Relaxed structures: Fm-3m Th(100) on Fm-3m LaSb(100)

8 cells of Th(100) on 5 of LaSb(100), with [010] along [01-3]; the film is strained by +2.9% and +2.9% in the plane and −2.4% along its normal. The learned potential PET-MAD placed the film on the substrate, for up to three pairs of terminations. DFT then relaxed up to 6 Å on each side of the interface, with the rest of the substrate held and the rest of the film rigid, and the same atoms of each slab alone.

The interface (La20Sb20Th40), relaxed in r2SCAN+rVV10:
80
Lattice="4.6235 9.2471 0 -9.2471 4.6235 0 0 0 35.84" pbc="T T F"
Sb -0.004 0.014 6.968
Sb -4.627 4.638 6.968
Sb -0.004 4.638 6.968
Sb -4.627 9.261 6.968
Sb -0.004 9.261 6.968
La -2.312 2.329 7.129
La -6.935 6.953 7.129
La -2.312 6.953 7.129
La 2.312 6.953 7.129
La -2.312 11.577 7.129
La 0.005 0.013 10.257
Sb -2.316 2.323 10.287
La -4.619 4.637 10.257
La 0.005 4.637 10.257
Sb -6.94 6.946 10.287
Sb -2.316 6.946 10.287
Sb 2.307 6.946 10.287
La -4.619 9.26 10.257
La 0.005 9.26 10.257
Sb -2.316 11.57 10.287
Sb 0 0.012 13.537
La -2.31 2.321 13.543
Sb -4.62 4.642 13.487
Sb -0.006 4.641 13.487
La -6.939 6.946 13.542
La -2.312 6.947 13.542
La 2.315 6.95 13.544
Sb -4.617 9.256 13.486
Sb -0.005 9.253 13.485
La -2.315 11.575 13.543
La -4.64 4.599 16.608
La 0.037 4.617 16.608
La -4.661 9.272 16.606
La 0.013 9.299 16.604
La 0.001 0.015 16.712
Sb -2.269 2.382 16.997
Sb -6.876 6.903 16.999
Sb 2.254 6.998 17.01
Sb -2.363 11.514 17.009
Sb -2.308 6.946 17.314
Th 0.801 2.543 19.823
Th -6.703 3.855 19.822
Th -3.041 4.499 19.768
Th 0.148 6.21 19.767
Th -4.743 7.687 19.769
Th -1.563 9.39 19.767
Th 2.106 10.017 19.803
Th -5.372 11.349 19.809
Th 0.004 0.015 22.234
Th -4.592 2.323 22.267
Th -1.134 3.493 22.268
Th -5.774 5.792 22.268
Th -2.307 6.951 22.295
Th 1.167 8.099 22.267
Th -6.909 9.262 22.27
Th -3.436 10.435 22.268
Th -2.294 1.17 24.724
Th -6.917 3.481 24.724
Th -3.45 4.637 24.724
Th 0.018 5.793 24.724
Th -8.073 6.949 24.724
Th -4.606 8.105 24.724
Th -1.138 9.261 24.724
Th -5.761 11.572 24.724
Th -4.606 2.325 26.939
Th -1.139 3.481 26.939
Th -9.23 4.637 26.939
Th -5.762 5.793 26.939
Th -2.294 6.949 26.939
Th 1.173 8.105 26.939
Th -6.918 9.261 26.939
Th -3.45 10.416 26.939
Th -2.292 1.173 29.149
Th -6.916 3.485 29.149
Th -3.448 4.641 29.149
Th 0.02 5.796 29.149
Th -8.072 6.952 29.149
Th -4.604 8.108 29.149
Th -1.136 9.264 29.149
Th -5.76 11.576 29.149

The strained slab of Fm-3m Th(100) alone (Th40), relaxed in r2SCAN+rVV10:
40
Lattice="4.6235 9.2471 0 -9.2471 4.6235 0 0 0 22.4" pbc="T T F"
Th -2.285 1.144 6.469
Th -6.909 3.456 6.469
Th -3.441 4.612 6.469
Th 0.027 5.768 6.469
Th -8.065 6.924 6.469
Th -4.597 8.08 6.469
Th -1.129 9.236 6.469
Th -5.753 11.547 6.469
Th -4.596 2.3 8.787
Th -1.128 3.456 8.787
Th -9.22 4.612 8.787
Th -5.752 5.767 8.787
Th -2.284 6.923 8.787
Th 1.183 8.079 8.787
Th -6.908 9.235 8.787
Th -3.44 10.391 8.787
Th -2.285 1.143 11.204
Th -6.909 3.455 11.204
Th -3.441 4.611 11.204
Th 0.027 5.767 11.204
Th -8.064 6.923 11.204
Th -4.597 8.078 11.204
Th -1.129 9.234 11.204
Th -5.753 11.546 11.204
Th -4.597 2.299 13.419
Th -1.13 3.455 13.419
Th -9.221 4.611 13.419
Th -5.753 5.766 13.419
Th -2.286 6.922 13.419
Th 1.182 8.078 13.419
Th -6.909 9.234 13.419
Th -3.442 10.39 13.419
Th -2.283 1.147 15.63
Th -6.907 3.458 15.63
Th -3.439 4.614 15.63
Th 0.028 5.77 15.63
Th -8.063 6.926 15.63
Th -4.595 8.082 15.63
Th -1.127 9.238 15.63
Th -5.751 11.55 15.63
